Relaxed structures: Ccce AuSn4(001) on P63/mmc V2AlC(0001)

3 cells of AuSn4(001) on 16 of V2AlC(0001), with [3-10] along [11-20]; the film is strained by +1.8% and −2.4% in the plane and +0.5% along its normal. The learned potential PET-MAD placed the film on the substrate, for up to three pairs of terminations. DFT then relaxed up to 6 Å on each side of the interface, with the rest of the substrate held and the rest of the film rigid, and the same atoms of each slab alone.

The interface (32 Al, 12 Au, 32 C, 48 Sn and 64 V atoms), relaxed in r2SCAN+rVV10:
188
Lattice="11.5189 0 0 -5.7595 9.9757 0 0 0 38.4" pbc="T T F"
Al 0.002 1.667 6.839
Al 2.881 1.667 6.839
Al 5.761 1.667 6.839
Al 8.641 1.667 6.839
Al -1.438 4.161 6.839
Al 1.441 4.161 6.839
Al 4.321 4.161 6.839
Al 7.201 4.161 6.839
Al -2.878 6.655 6.839
Al 0.001 6.655 6.839
Al 2.881 6.655 6.839
Al 5.761 6.655 6.839
Al -4.318 9.149 6.839
Al -1.438 9.149 6.839
Al 1.441 9.149 6.839
Al 4.321 9.149 6.839
V 1.441 0.833 9.043
V 4.32 0.833 9.043
V 7.2 0.833 9.043
V 10.08 0.833 9.043
V 0.001 3.327 9.043
V 2.881 3.327 9.043
V 5.76 3.327 9.043
V 8.64 3.327 9.043
V -1.439 5.821 9.043
V 1.441 5.821 9.043
V 4.32 5.821 9.043
V 7.2 5.821 9.043
V -2.879 8.315 9.043
V 0.001 8.315 9.043
V 2.881 8.315 9.043
V 5.76 8.315 9.043
C 0 0.004 10.167
C 2.88 0.004 10.167
C 5.76 0.004 10.167
C 8.639 0.004 10.167
C -1.44 2.497 10.167
C 1.44 2.497 10.167
C 4.32 2.497 10.167
C 7.199 2.497 10.167
C -2.88 4.991 10.167
C 0 4.991 10.167
C 2.88 4.991 10.167
C 5.76 4.991 10.167
C -4.319 7.485 10.167
C -1.44 7.485 10.167
C 1.44 7.485 10.167
C 4.32 7.485 10.167
V 0 1.665 11.299
V 2.88 1.665 11.299
V 5.76 1.665 11.299
V 8.64 1.665 11.299
V -1.44 4.159 11.299
V 1.44 4.159 11.299
V 4.32 4.159 11.299
V 7.2 4.159 11.299
V -2.879 6.653 11.299
V 0 6.653 11.299
V 2.88 6.653 11.299
V 5.76 6.653 11.299
V -4.319 9.147 11.299
V -1.44 9.147 11.299
V 1.44 9.147 11.299
V 4.32 9.147 11.299
Al 1.44 0.831 13.447
Al 4.32 0.831 13.447
Al 7.199 0.831 13.447
Al 10.079 0.831 13.447
Al 0 3.325 13.447
Al 2.88 3.325 13.447
Al 5.76 3.325 13.447
Al 8.639 3.325 13.447
Al -1.44 5.819 13.447
Al 1.44 5.819 13.447
Al 4.32 5.819 13.447
Al 7.199 5.819 13.447
Al -2.88 8.313 13.447
Al 0 8.313 13.447
Al 2.88 8.313 13.447
Al 5.76 8.313 13.447
V 0.004 1.663 15.59
V 2.873 1.661 15.606
V 5.776 1.651 15.6
V 8.629 1.654 15.609
V 1.443 4.147 15.587
V 4.327 4.144 15.588
V -1.448 4.163 15.598
V 7.205 4.151 15.608
V -2.871 6.645 15.606
V 5.766 6.648 15.598
V 0.004 6.666 15.62
V 2.877 6.657 15.591
V -1.424 9.138 15.613
V 1.44 9.134 15.627
V 4.311 9.144 15.597
V -4.309 9.151 15.591
C 0.018 0 16.704
C 2.877 0.017 16.732
C 1.436 2.494 16.74
C 4.317 2.482 16.709
C 10.075 2.485 16.716
C 0.014 4.988 16.718
C 2.897 4.967 16.692
C 5.759 4.979 16.727
C -4.311 7.484 16.718
C 4.319 7.481 16.727
C 7.204 2.488 16.757
C 8.629 4.997 16.753
C -1.432 7.479 16.764
C 1.455 7.479 16.779
C 0.011 9.968 16.751
C 2.883 9.961 16.765
V 4.331 0.824 17.81
V 10.104 0.826 17.801
V -0.026 3.336 17.798
V 5.751 3.318 17.813
V 8.658 3.327 17.841
V -1.416 5.797 17.842
V 1.476 5.782 17.797
V 4.315 5.813 17.804
V 7.185 5.827 17.833
V -2.877 8.334 17.788
V 5.772 8.311 17.802
V 1.431 0.833 17.867
V 7.207 0.812 17.863
V 2.886 3.321 17.859
V 0.015 8.315 17.903
V 2.911 8.291 17.866
Sn 8.792 1.608 20.067
Sn 4.604 2.256 20.087
Sn 6.982 4.194 20.137
Sn 2.998 5.14 20.105
Sn 0.277 6.493 20.113
Sn -2.963 6.861 20.053
Au 4.774 7.233 20.079
Au -1.975 9.475 20.135
Sn 5.564 9.824 20.08
Sn 1.148 2.813 20.156
Au -1.381 4.168 20.174
Sn 0.912 9.457 20.314
Sn 2.029 0.695 21.984
Sn 2.91 8.068 22.12
Sn 6.52 6.519 22.16
Sn -1.007 5.587 22.73
Sn 9.367 2.637 22.771
Sn -1.67 8.489 22.914
Sn 4.648 2.317 23.02
Sn 3.721 5.105 23.007
Sn 4.894 9.973 23.127
Au -4.316 8.717 24.056
Au 7.087 2.138 24.201
Au 1.279 5.433 24.22
Sn 2.493 1.249 25.109
Sn 0.112 3.071 25.104
Sn 8.252 4.574 25.109
Sn 5.871 6.396 25.104
Sn 2.493 7.9 25.109
Sn 0.112 9.721 25.104
Sn 8.751 1.41 26.238
Sn 5.373 2.91 26.239
Sn 2.992 4.735 26.238
Sn -0.386 6.235 26.239
Sn -2.768 8.06 26.238
Sn 5.373 9.56 26.239
Au 4.182 0.494 27.305
Au -1.578 3.819 27.305
Au 4.182 7.145 27.305
Sn 6.803 0.256 28.307
Sn 1.56 0.732 28.312
Sn 1.044 3.581 28.307
Sn 7.319 4.057 28.312
Sn 6.803 6.907 28.307
Sn 1.56 7.383 28.312
Sn 9.818 2.019 29.617
Sn 4.314 2.3 29.617
Sn 4.059 5.344 29.617
Sn -1.446 5.625 29.617
Sn -1.701 8.669 29.617
Sn 4.314 8.951 29.617
Au 7.066 2.153 30.306
Au 1.306 5.478 30.306
Au -4.453 8.803 30.306
Sn 2.449 0.985 31.546
Sn 0.184 3.313 31.545
Sn 8.208 4.311 31.546
Sn 5.943 6.639 31.545
Sn 2.449 7.636 31.546
Sn 0.184 9.964 31.545

The strained slab of Ccce AuSn4(001) alone (12 Au and 48 Sn atoms), relaxed in r2SCAN+rVV10:
60
Lattice="11.5189 0 0 -5.7595 9.9757 0 0 0 25.6" pbc="T T F"
Sn 5.8 2.137 6.767
Sn -2.956 8.472 6.803
Sn 8.871 1.519 7.022
Sn 5.497 9.084 6.982
Sn 3.804 4.429 7.42
Sn -0.932 6.174 7.37
Au 4.278 0.349 8.198
Au -1.564 3.694 8.316
Au 4.376 6.959 8.32
Sn 1.224 3.702 8.815
Sn 1.586 6.985 8.806
Sn 7.199 3.751 8.915
Sn 7.069 0.147 9.038
Sn 1.472 0.557 9.005
Sn 7.127 6.919 8.959
Sn 4.52 2.209 10.226
Sn 9.748 1.796 10.303
Sn -1.754 8.519 10.263
Sn 4.545 8.915 10.266
Sn 4.048 5.087 10.426
Sn -1.276 5.639 10.388
Au 1.382 5.376 11.232
Au 7.132 2.058 11.297
Au -4.367 8.712 11.305
Sn 2.581 1.145 12.332
Sn 0.2 2.967 12.327
Sn 8.341 4.471 12.332
Sn 5.96 6.292 12.327
Sn 2.581 7.796 12.332
Sn 0.2 9.617 12.327
Sn 8.84 1.306 13.461
Sn 5.462 2.806 13.463
Sn 3.08 4.631 13.461
Sn -0.297 6.131 13.463
Sn -2.679 7.956 13.461
Sn 5.462 9.457 13.463
Au 4.271 0.39 14.528
Au -1.489 3.716 14.528
Au 4.271 7.041 14.528
Sn 6.892 0.152 15.53
Sn 1.649 0.628 15.536
Sn 1.132 3.478 15.53
Sn 7.408 3.954 15.536
Sn 6.892 6.803 15.53
Sn 1.649 7.279 15.536
Sn 9.907 1.915 16.84
Sn 4.402 2.196 16.841
Sn 4.147 5.24 16.84
Sn -1.357 5.522 16.841
Sn -1.612 8.565 16.84
Sn 4.402 8.847 16.841
Au 7.154 2.049 17.53
Au 1.395 5.374 17.53
Au -4.364 8.7 17.53
Sn 2.537 0.881 18.77
Sn 0.272 3.21 18.769
Sn 8.297 4.207 18.77
Sn 6.032 6.535 18.769
Sn 2.537 7.532 18.77
Sn 0.272 9.86 18.769
